Relaxed structures: I4/mmm OsAl2(001) on I-42d CuGaS2(110)

8 cells of OsAl2(001) on 2 of CuGaS2(110), with [100] along [1-11]; the film is strained by +4.1% and −4.9% in the plane and +1.1% along its normal. The learned potential PET-MAD placed the film on the substrate, for up to three pairs of terminations. DFT then relaxed up to 6 Å on each side of the interface, with the rest of the substrate held and the rest of the film rigid, and the same atoms of each slab alone.

The interface (96 Al, 24 Cu, 24 Ga, 48 Os and 48 S atoms), relaxed in r2SCAN+rVV10:
240
Lattice="6.4373 0 0 2.3081 12.1945 0 0 0 60.48" pbc="T T F"
S 3.248 2.337 6.877
S 7.621 8.434 6.877
S 5.389 5.406 7.201
S 3.324 11.504 7.201
Ga 2.928 0.373 7.722
Cu 5.068 3.237 7.73
Ga 7.301 6.471 7.722
Cu 3.003 9.334 7.73
Cu 2.353 2.87 8.898
Cu 6.726 8.968 8.898
S 6.526 2.283 9.109
S 2.195 5.25 9.076
Ga 4.312 6.092 9.074
S 4.461 8.38 9.109
S 6.568 11.347 9.076
Ga 8.684 12.189 9.074
S 3.263 2.287 10.943
Cu 7.58 6.093 10.938
S 7.636 8.384 10.943
Cu 5.516 12.19 10.938
Ga 5.424 3.061 10.953
S 5.42 5.346 10.96
Ga 3.359 9.158 10.953
S 3.355 11.443 10.96
Cu 0 0 12.829
S 6.467 2.285 12.831
Ga 2.186 3.049 12.829
S 2.218 5.337 12.827
Cu 4.373 6.097 12.829
S 4.402 8.382 12.831
Ga 6.559 9.146 12.829
S 6.59 11.434 12.827
Ga 3.219 0 14.705
S 3.25 2.288 14.706
Cu 5.405 3.049 14.705
S 5.434 5.334 14.703
Ga 1.154 6.097 14.705
S 7.623 8.385 14.706
Cu 3.34 9.146 14.705
S 3.37 11.431 14.703
Ga 0 0 16.581
S 6.469 2.288 16.579
Cu 2.186 3.049 16.581
S 2.216 5.334 16.582
Ga 4.373 6.097 16.581
S 4.404 8.385 16.579
Cu 6.559 9.146 16.581
S 6.588 11.431 16.582
Cu 3.219 0 18.456
S 3.248 2.285 18.455
Ga 5.405 3.049 18.456
S 5.436 5.337 18.458
Cu 1.154 6.097 18.456
S 7.621 8.382 18.455
Ga 3.34 9.146 18.456
S 3.372 11.434 18.458
Cu 0 0 20.332
S 6.467 2.285 20.334
Ga 2.186 3.049 20.332
S 2.218 5.337 20.33
Cu 4.373 6.097 20.332
S 4.402 8.382 20.334
Ga 6.559 9.146 20.332
S 6.59 11.434 20.33
Ga 3.219 0 22.208
S 3.25 2.288 22.21
Cu 5.405 3.049 22.208
S 5.434 5.334 22.206
Ga 1.154 6.097 22.208
S 7.623 8.385 22.21
Cu 3.34 9.146 22.208
S 3.37 11.431 22.206
Cu 6.456 9.165 23.986
S 6.587 11.416 24.049
S 6.53 2.3 24.054
Cu 2.215 3.082 24.056
S 2.227 5.334 24.114
S 4.344 8.347 24.08
Ga 2.315 12.191 24.098
Ga 4.408 6.062 24.172
S 3.411 2.226 25.767
S 7.463 8.28 25.806
Ga 3.114 9.152 25.832
Cu 5.405 12.153 25.855
Ga 5.533 3.032 25.971
Cu 1.195 6.011 26.049
S 3.267 11.399 25.984
S 5.424 5.323 26.189
S 0.399 2.086 27.672
S 4.092 8.359 27.741
S 6.416 11.329 27.72
Ga 2.717 2.816 27.839
Ga 6.519 9.009 27.758
S 2.063 5.116 27.995
Cu 5.189 6.409 28.483
Cu 5.641 0.464 28.727
Al 6.962 5.207 29.937
Al 3.743 2.194 30.026
Al 3.421 5.236 29.987
Al 6.736 8.209 30.03
Al 3.343 8.316 29.995
Al 6.207 11.344 30.022
Al 0.537 2.227 30.054
Al 3.138 11.32 30.157
Os 5.085 6.732 31.283
Os 5.499 0.657 31.419
Os 5.285 3.726 31.436
Os 2.282 0.673 31.501
Os 2.049 3.709 31.537
Os 1.869 6.768 31.491
Os 4.823 9.816 31.497
Os 8.072 9.803 31.522
Al 3.814 2.195 32.735
Al 3.6 5.258 32.714
Al 6.767 5.253 32.711
Al 3.385 8.248 32.738
Al 6.522 8.259 32.712
Al 6.345 11.333 32.746
Al 0.536 2.174 32.755
Al 3.097 11.352 32.792
Al 2.305 0.674 34.234
Al 2.07 3.718 34.216
Al 5.289 3.723 34.234
Al 1.844 6.756 34.221
Al 4.843 9.804 34.233
Al 8.05 9.789 34.223
Al 5.502 0.667 34.251
Al 5.073 6.749 34.264
Os 0.577 2.186 35.589
Os 3.795 2.186 35.589
Os 3.567 5.235 35.589
Os 6.786 5.235 35.589
Os 3.34 8.284 35.589
Os 6.558 8.284 35.589
Os 3.112 11.332 35.589
Os 6.331 11.332 35.589
Al 2.3 0.662 36.941
Al 5.518 0.662 36.941
Al 2.072 3.711 36.941
Al 5.291 3.711 36.941
Al 1.844 6.759 36.941
Al 5.063 6.759 36.941
Al 4.835 9.808 36.941
Al 8.054 9.808 36.941
Al 0.577 2.186 38.425
Al 3.795 2.186 38.425
Al 3.567 5.235 38.425
Al 6.786 5.235 38.425
Al 3.34 8.284 38.425
Al 6.558 8.284 38.425
Al 3.112 11.332 38.425
Al 6.331 11.332 38.425
Os 2.3 0.662 39.777
Os 5.518 0.662 39.777
Os 2.072 3.711 39.777
Os 5.291 3.711 39.777
Os 1.844 6.759 39.777
Os 5.063 6.759 39.777
Os 4.835 9.808 39.777
Os 8.054 9.808 39.777
Al 0.577 2.186 41.129
Al 3.795 2.186 41.129
Al 3.567 5.235 41.129
Al 6.786 5.235 41.129
Al 3.34 8.284 41.129
Al 6.558 8.284 41.129
Al 3.112 11.332 41.129
Al 6.331 11.332 41.129
Al 2.3 0.662 42.614
Al 5.518 0.662 42.614
Al 2.072 3.711 42.614
Al 5.291 3.711 42.614
Al 1.844 6.759 42.614
Al 5.063 6.759 42.614
Al 4.835 9.808 42.614
Al 8.054 9.808 42.614
Os 0.577 2.186 43.966
Os 3.795 2.186 43.966
Os 3.567 5.235 43.966
Os 6.786 5.235 43.966
Os 3.34 8.284 43.966
Os 6.558 8.284 43.966
Os 3.112 11.332 43.966
Os 6.331 11.332 43.966
Al 2.3 0.662 45.317
Al 5.518 0.662 45.317
Al 2.072 3.711 45.317
Al 5.291 3.711 45.317
Al 1.844 6.759 45.317
Al 5.063 6.759 45.317
Al 4.835 9.808 45.317
Al 8.054 9.808 45.317
Al 0.577 2.186 46.802
Al 3.795 2.186 46.802
Al 3.567 5.235 46.802
Al 6.786 5.235 46.802
Al 3.34 8.284 46.802
Al 6.558 8.284 46.802
Al 3.112 11.332 46.802
Al 6.331 11.332 46.802
Os 2.3 0.662 48.154
Os 5.518 0.662 48.154
Os 2.072 3.711 48.154
Os 5.291 3.711 48.154
Os 1.844 6.759 48.154
Os 5.063 6.759 48.154
Os 4.835 9.808 48.154
Os 8.054 9.808 48.154
Al 0.578 2.188 49.472
Al 3.796 2.188 49.472
Al 3.569 5.237 49.472
Al 6.788 5.237 49.472
Al 3.341 8.285 49.472
Al 6.56 8.285 49.472
Al 3.114 11.334 49.472
Al 6.332 11.334 49.472
Al 2.303 0.664 50.965
Al 5.521 0.664 50.965
Al 2.075 3.713 50.965
Al 5.294 3.713 50.965
Al 1.847 6.762 50.965
Al 5.066 6.762 50.965
Al 4.838 9.81 50.965
Al 8.057 9.81 50.965
Os 0.581 2.189 52.29
Os 3.8 2.189 52.29
Os 3.572 5.238 52.29
Os 6.79 5.238 52.29
Os 3.344 8.287 52.29
Os 6.563 8.287 52.29
Os 3.116 11.335 52.29
Os 6.335 11.335 52.29
Al 2.305 0.667 53.63
Al 5.524 0.667 53.63
Al 2.078 3.715 53.63
Al 5.296 3.715 53.63
Al 1.85 6.764 53.63
Al 5.069 6.764 53.63
Al 4.841 9.813 53.63
Al 8.06 9.813 53.63

The strained slab of I4/mmm OsAl2(001) alone (96 Al and 48 Os atoms), relaxed in r2SCAN+rVV10:
144
Lattice="6.4373 0 0 2.3081 12.1945 0 0 0 38.4" pbc="T T F"
Al 0.593 2.171 7.419
Al 3.812 2.171 7.419
Al 3.584 5.219 7.419
Al 6.803 5.219 7.419
Al 3.357 8.268 7.419
Al 6.575 8.268 7.419
Al 3.129 11.316 7.419
Al 6.348 11.316 7.419
Os 2.316 0.647 8.782
Os 5.535 0.647 8.782
Os 2.089 3.695 8.782
Os 5.307 3.695 8.782
Os 1.861 6.744 8.782
Os 5.08 6.744 8.782
Os 4.852 9.793 8.782
Os 8.071 9.793 8.782
Al 0.593 2.171 10.094
Al 3.812 2.171 10.094
Al 3.584 5.22 10.094
Al 6.803 5.22 10.094
Al 3.357 8.268 10.094
Al 6.575 8.268 10.094
Al 3.129 11.317 10.094
Al 6.347 11.317 10.094
Al 2.317 0.647 11.575
Al 5.536 0.647 11.575
Al 2.09 3.696 11.575
Al 5.308 3.696 11.575
Al 1.862 6.744 11.575
Al 5.081 6.744 11.575
Al 4.853 9.793 11.575
Al 8.072 9.793 11.575
Os 0.594 2.171 12.916
Os 3.813 2.171 12.916
Os 3.585 5.22 12.916
Os 6.804 5.22 12.916
Os 3.358 8.269 12.916
Os 6.576 8.269 12.916
Os 3.13 11.317 12.916
Os 6.349 11.317 12.916
Al 2.317 0.647 14.268
Al 5.536 0.647 14.268
Al 2.09 3.696 14.268
Al 5.309 3.696 14.268
Al 1.862 6.744 14.268
Al 5.081 6.744 14.268
Al 4.853 9.793 14.268
Al 8.072 9.793 14.268
Al 0.594 2.171 15.753
Al 3.813 2.171 15.753
Al 3.585 5.22 15.753
Al 6.804 5.22 15.753
Al 3.358 8.269 15.753
Al 6.576 8.269 15.753
Al 3.13 11.317 15.753
Al 6.349 11.317 15.753
Os 2.317 0.647 17.105
Os 5.536 0.647 17.105
Os 2.09 3.696 17.105
Os 5.309 3.696 17.105
Os 1.862 6.744 17.105
Os 5.081 6.744 17.105
Os 4.853 9.793 17.105
Os 8.072 9.793 17.105
Al 0.594 2.171 18.456
Al 3.813 2.171 18.456
Al 3.585 5.22 18.456
Al 6.804 5.22 18.456
Al 3.358 8.269 18.456
Al 6.576 8.269 18.456
Al 3.13 11.317 18.456
Al 6.349 11.317 18.456
Al 2.317 0.647 19.941
Al 5.536 0.647 19.941
Al 2.09 3.696 19.941
Al 5.309 3.696 19.941
Al 1.862 6.744 19.941
Al 5.081 6.744 19.941
Al 4.853 9.793 19.941
Al 8.072 9.793 19.941
Os 0.594 2.171 21.293
Os 3.813 2.171 21.293
Os 3.585 5.22 21.293
Os 6.804 5.22 21.293
Os 3.358 8.269 21.293
Os 6.576 8.269 21.293
Os 3.13 11.317 21.293
Os 6.349 11.317 21.293
Al 2.317 0.647 22.645
Al 5.536 0.647 22.645
Al 2.09 3.696 22.645
Al 5.309 3.696 22.645
Al 1.862 6.744 22.645
Al 5.081 6.744 22.645
Al 4.853 9.793 22.645
Al 8.072 9.793 22.645
Al 0.594 2.171 24.13
Al 3.813 2.171 24.13
Al 3.585 5.22 24.13
Al 6.804 5.22 24.13
Al 3.358 8.269 24.13
Al 6.576 8.269 24.13
Al 3.13 11.317 24.13
Al 6.349 11.317 24.13
Os 2.317 0.647 25.481
Os 5.536 0.647 25.481
Os 2.09 3.696 25.481
Os 5.309 3.696 25.481
Os 1.862 6.744 25.481
Os 5.081 6.744 25.481
Os 4.853 9.793 25.481
Os 8.072 9.793 25.481
Al 0.596 2.173 26.799
Al 3.814 2.173 26.799
Al 3.587 5.222 26.799
Al 6.805 5.222 26.799
Al 3.359 8.27 26.799
Al 6.578 8.27 26.799
Al 3.131 11.319 26.799
Al 6.35 11.319 26.799
Al 2.321 0.649 28.293
Al 5.539 0.649 28.293
Al 2.093 3.698 28.293
Al 5.312 3.698 28.293
Al 1.865 6.747 28.293
Al 5.084 6.747 28.293
Al 4.856 9.795 28.293
Al 8.075 9.795 28.293
Os 0.599 2.174 29.617
Os 3.817 2.174 29.617
Os 3.59 5.223 29.617
Os 6.808 5.223 29.617
Os 3.362 8.271 29.617
Os 6.581 8.271 29.617
Os 3.134 11.32 29.617
Os 6.353 11.32 29.617
Al 2.323 0.652 30.958
Al 5.542 0.652 30.958
Al 2.096 3.7 30.958
Al 5.314 3.7 30.958
Al 1.868 6.749 30.958
Al 5.087 6.749 30.958
Al 4.859 9.798 30.958
Al 8.078 9.798 30.958
